Relaxed surfaces of Np2Pd2In (P4/mbm)

Miller indices refer to the conventional cell with roughly a = 7.7 Å, c = 3.8 Å. A slab's termination, or an adsorbate's site, needn't be the most stable one. Unless it was free, the lattice is the bulk crystal's, which may come from another functional.

A (100) slab (4 In, 8 Np and 8 Pd atoms), relaxed in RPBE with the first 10 atoms held:
20
Lattice="7.659 0 0 0 7.8268 0 0 0 22.1007" pbc="T T F"
In 1.914 4.082 6.511
In 5.745 4.082 6.511
Pd 1.915 6.854 7.439
Pd 5.744 6.854 7.439
Np 0 1.296 7.818
Np 3.83 1.296 7.818
Np 0 5.278 8.946
Np 3.83 5.278 8.946
Pd 1.915 2.932 9.29
Pd 5.744 2.932 9.29
In 1.915 0.014 10.24
In 5.744 0.014 10.24
Pd 1.915 4.931 11.32
Pd 5.744 4.931 11.32
Np 0 2.514 11.592
Np 3.83 2.514 11.592
Np 0 6.582 12.695
Np 3.83 6.582 12.695
Pd 1.915 0.853 13.163
Pd 5.744 0.853 13.163

A (100) slab (4 In, 8 Np and 8 Pd atoms), relaxed in RPBE with the first 10 atoms held:
20
Lattice="7.659 0 0 0 7.8268 0 0 0 22.1007" pbc="T T F"
Pd 1.915 0.828 6.416
Pd 5.744 0.828 6.416
Np 0 6.544 6.88
Np 3.83 6.544 6.88
Np 0 2.496 8.001
Np 3.83 2.496 8.001
Pd 1.915 4.895 8.268
Pd 5.744 4.895 8.268
In 1.915 0 9.29
In 5.744 0 9.29
Pd 1.915 2.846 10.308
Pd 5.744 2.846 10.308
Np 0 5.309 10.567
Np 3.83 5.309 10.568
Np 0 1.262 11.794
Np 3.83 1.262 11.794
Pd 1.915 6.82 12.144
Pd 5.744 6.82 12.144
In 1.914 4.07 13.029
In 5.745 4.07 13.029

A (100) slab with O added as an adsorbate (4 In, 8 Np, 1 O and 8 Pd atoms), relaxed in RPBE with the first 10 atoms held:
21
Lattice="7.659 0 0 0 7.8268 0 0 0 22.1007" pbc="T T F"
In 1.914 4.082 6.511
In 5.745 4.082 6.511
Pd 1.915 6.854 7.439
Pd 5.744 6.854 7.439
Np 0 1.296 7.818
Np 3.83 1.296 7.818
Np 0 5.278 8.946
Np 3.83 5.278 8.946
Pd 1.915 2.932 9.29
Pd 5.744 2.932 9.29
In 1.915 0.049 10.302
In 5.744 7.821 10.33
Pd 1.915 5.003 11.159
Pd 5.744 4.968 11.386
Np 3.863 2.566 11.582
Np 7.625 2.565 11.581
Np 0.159 6.565 12.943
Np 3.671 6.564 12.944
Pd 5.744 0.902 13.15
Pd 1.915 1.145 13.1
O 1.914 6.144 14.057

A (100) slab with O added as an adsorbate (4 In, 8 Np, 1 O and 8 Pd atoms), relaxed in RPBE with the first 10 atoms held:
21
Lattice="7.659 0 0 0 7.8268 0 0 0 22.1007" pbc="T T F"
Pd 1.915 0.828 6.416
Pd 5.744 0.828 6.416
Np 0 6.544 6.88
Np 3.83 6.544 6.88
Np 0 2.496 8.001
Np 3.83 2.496 8.001
Pd 1.915 4.895 8.268
Pd 5.744 4.895 8.268
In 1.915 0 9.29
In 5.744 0 9.29
Pd 1.915 2.825 10.309
Pd 5.744 2.816 10.255
Np 0.021 5.285 10.528
Np 3.809 5.285 10.528
Np 3.912 1.272 11.98
Np 7.577 1.272 11.979
Pd 5.744 6.68 12.085
Pd 1.915 6.774 12.155
In 1.915 4.031 13.011
In 5.744 4.1 12.982
O 5.745 1.089 13.088

A (100) slab with OH added as an adsorbate (1 H, 4 In, 8 Np, 1 O and 8 Pd atoms, net moment 8.7 μB), relaxed in RPBE with the first 10 atoms held:
22
Lattice="7.659 0 0 0 7.8268 0 0 0 22.1007" pbc="T T F"
In 1.914 4.082 6.511
In 5.745 4.082 6.511
Pd 1.915 6.854 7.439
Pd 5.744 6.854 7.439
Np 0 1.296 7.818
Np 3.83 1.296 7.818
Np 0 5.278 8.946
Np 3.83 5.278 8.946
Pd 1.915 2.932 9.29
Pd 5.744 2.932 9.29
In 1.912 0.045 10.282
In 5.744 0 10.307
Pd 1.92 5.008 11.183
Pd 5.734 4.98 11.391
Np 3.861 2.545 11.58
Np 7.629 2.567 11.586
Np 0.126 6.562 12.888
Np 3.708 6.6 12.885
Pd 1.88 1.104 13.132
Pd 5.77 0.874 13.175
O 1.926 5.964 14.354
H 1.924 5.053 14.707

A (100) slab with OH added as an adsorbate (1 H, 4 In, 8 Np, 1 O and 8 Pd atoms, net moment 8.4 μB), relaxed in RPBE with the first 10 atoms held:
22
Lattice="7.659 0 0 0 7.8268 0 0 0 22.1007" pbc="T T F"
In 1.914 4.082 6.511
In 5.745 4.082 6.511
Pd 1.915 6.854 7.439
Pd 5.744 6.854 7.439
Np 0 1.296 7.818
Np 3.83 1.296 7.818
Np 0 5.278 8.946
Np 3.83 5.278 8.946
Pd 1.915 2.932 9.29
Pd 5.744 2.932 9.29
In 1.932 0.018 10.266
In 5.727 0.018 10.266
Pd 1.88 4.959 11.282
Pd 5.778 4.959 11.282
Np 0 2.501 11.575
Np 3.829 2.552 11.633
Np 0 6.587 12.737
Np 3.829 6.499 12.846
Pd 1.902 0.904 13.162
Pd 5.756 0.903 13.162
O 3.823 5.645 14.754
H 3.818 5.065 15.527
